Relaxed structures: Im-3m Na(111) on Fm-3m PtSn2(111)

4 cells of Na(111) on 7 of PtSn2(111), with [01-1] along [2-31]; the film is strained by +2.1% and +2.1% in the plane and −1.0% along its normal. The learned potential PET-MAD placed the film on the substrate, for up to three pairs of terminations. DFT then relaxed up to 6 Å on each side of the interface, with the rest of the substrate held and the rest of the film rigid, and the same atoms of each slab alone.

The interface (Na40Pt28Sn56), relaxed in r2SCAN+rVV10:
124
Lattice="-2.2822 11.8585 0 -9.1287 -7.9057 0 0 0 38.4" pbc="T T F"
Sn -9.13 -5.283 6.969
Sn -6.847 -1.33 6.969
Sn -2.283 -1.33 6.969
Sn -9.13 2.623 6.969
Sn -4.565 2.623 6.969
Sn -6.847 6.576 6.969
Sn -2.283 6.576 6.969
Pt -6.846 -3.961 8.072
Pt -9.128 -0.009 8.072
Pt -4.564 -0.009 8.072
Pt -6.846 3.944 8.072
Pt -2.282 3.944 8.072
Pt -4.564 7.897 8.072
Pt -2.282 11.85 8.072
Sn -9.127 -2.642 8.852
Sn -4.563 -2.642 8.852
Sn -6.845 1.31 8.852
Sn -2.28 1.31 8.852
Sn -9.127 5.263 8.852
Sn -4.563 5.263 8.852
Sn -2.28 9.216 8.852
Sn -6.847 -3.954 10.779
Sn -9.129 -0.001 10.779
Sn -4.565 -0.001 10.779
Sn -0.001 -0.001 10.779
Sn -6.847 3.952 10.779
Sn -2.283 3.952 10.779
Sn -4.565 7.904 10.779
Pt -9.129 -2.635 11.695
Pt -4.564 -2.635 11.695
Pt -6.847 1.318 11.695
Pt -2.282 1.318 11.695
Pt -9.129 5.27 11.695
Pt -4.564 5.27 11.695
Pt -2.282 9.223 11.695
Sn -9.129 -5.27 12.627
Sn -6.846 -1.318 12.627
Sn -2.282 -1.318 12.627
Sn -9.129 2.635 12.627
Sn -4.564 2.635 12.627
Sn -6.846 6.588 12.627
Sn -2.282 6.588 12.627
Sn -9.129 -2.635 14.49
Sn -4.564 -2.635 14.49
Sn -6.847 1.318 14.49
Sn -2.282 1.318 14.49
Sn -9.129 5.27 14.49
Sn -4.564 5.27 14.49
Sn -2.282 9.223 14.49
Pt -9.119 -5.279 15.424
Pt -6.857 -1.327 15.421
Pt -2.262 -1.335 15.419
Pt -9.124 2.634 15.423
Pt -4.557 2.647 15.421
Pt -6.844 6.58 15.421
Pt -2.276 6.586 15.421
Sn -6.832 -3.966 16.344
Sn -9.129 0.001 16.344
Sn -4.553 -0.01 16.262
Sn -11.4 3.948 16.345
Sn -6.842 3.941 16.348
Sn -2.26 3.948 16.339
Sn -4.558 7.883 16.342
Sn -9.092 -5.269 18.221
Sn -6.855 -1.333 18.22
Sn -2.244 -1.336 18.219
Sn -9.13 2.65 18.223
Sn -4.549 2.653 18.218
Sn -6.838 6.56 18.222
Sn -2.267 6.584 18.232
Pt -4.545 -0.013 18.939
Pt -6.819 -3.968 19.091
Pt -9.159 0.044 19.08
Pt -6.841 3.938 19.1
Pt -11.395 3.955 19.092
Pt -2.199 3.958 19.074
Pt -4.567 7.824 19.077
Sn -4.5 -2.585 20.046
Sn -6.808 1.223 20.049
Sn -9.082 -2.522 20.131
Sn -2.362 1.321 20.052
Sn -4.468 5.145 20.137
Sn -2.409 9.178 20.141
Sn -9.13 5.263 20.172
Na -9.206 -5.147 21.497
Na -9.196 2.512 21.478
Na -6.696 6.575 21.479
Na -4.561 -0.014 21.897
Na -2.295 6.558 21.949
Na -6.653 -3.178 22.184
Na -0.76 -0.243 22.171
Na -6.266 3.391 22.19
Na -8.199 -0.308 22.701
Na -3.028 3.235 22.777
Na -4.788 8.886 22.757
Na -9.136 5.268 23.673
Na -9.139 -3.612 24.709
Na -10.53 1.826 24.706
Na -5.446 5.784 24.711
Na -4.585 0.002 24.988
Na -1.123 0.836 25.643
Na -5.59 -3.389 25.671
Na -7.009 2.596 25.663
Na -2.295 6.614 25.877
Na -8.001 -0.643 27.035
Na -3.437 3.309 27.035
Na -9.142 5.286 27.035
Na -4.578 9.239 27.035
Na -9.143 -3.934 28.251
Na -4.579 0.019 28.251
Na -10.284 1.996 28.251
Na -5.72 5.948 28.251
Na -5.722 -3.27 29.582
Na -1.157 0.683 29.582
Na -6.863 2.66 29.582
Na -2.298 6.612 29.582
Na -8.008 -0.628 30.544
Na -3.444 3.324 30.544
Na -9.15 5.301 30.544
Na -4.585 9.254 30.544
Na -9.146 -3.916 31.652
Na -4.582 0.037 31.652
Na -10.287 2.013 31.652
Na -5.723 5.966 31.652

The strained slab of Im-3m Na(111) alone (Na40), relaxed in r2SCAN+rVV10:
40
Lattice="-2.2822 11.8585 0 -9.1287 -7.9057 0 0 0 24" pbc="T T F"
Na -9.086 -3.848 6.815
Na -4.719 0.097 6.814
Na -10.098 1.977 6.821
Na -5.753 5.843 6.828
Na -1.145 0.674 7.92
Na -5.677 -3.262 8.036
Na -2.319 6.628 8.034
Na -6.846 2.684 8.212
Na -8.004 -0.648 8.931
Na -3.399 3.306 8.909
Na -9.157 5.317 8.916
Na -4.555 9.269 8.881
Na -9.134 -3.937 10.269
Na -4.572 0.037 10.266
Na -10.275 2.014 10.265
Na -5.711 5.966 10.264
Na -1.15 0.684 11.5
Na -5.714 -3.259 11.553
Na -6.857 2.659 11.629
Na -2.288 6.627 11.553
Na -7.997 -0.625 12.569
Na -3.433 3.328 12.569
Na -9.138 5.304 12.569
Na -4.574 9.257 12.569
Na -9.139 -3.916 13.785
Na -4.575 0.037 13.785
Na -10.28 2.014 13.785
Na -5.716 5.966 13.785
Na -5.717 -3.252 15.116
Na -1.153 0.701 15.116
Na -6.859 2.678 15.116
Na -2.294 6.63 15.116
Na -8.004 -0.61 16.078
Na -3.44 3.343 16.078
Na -9.145 5.319 16.078
Na -4.581 9.272 16.078
Na -9.142 -3.898 17.186
Na -4.578 0.055 17.186
Na -10.283 2.032 17.186
Na -5.719 5.984 17.186
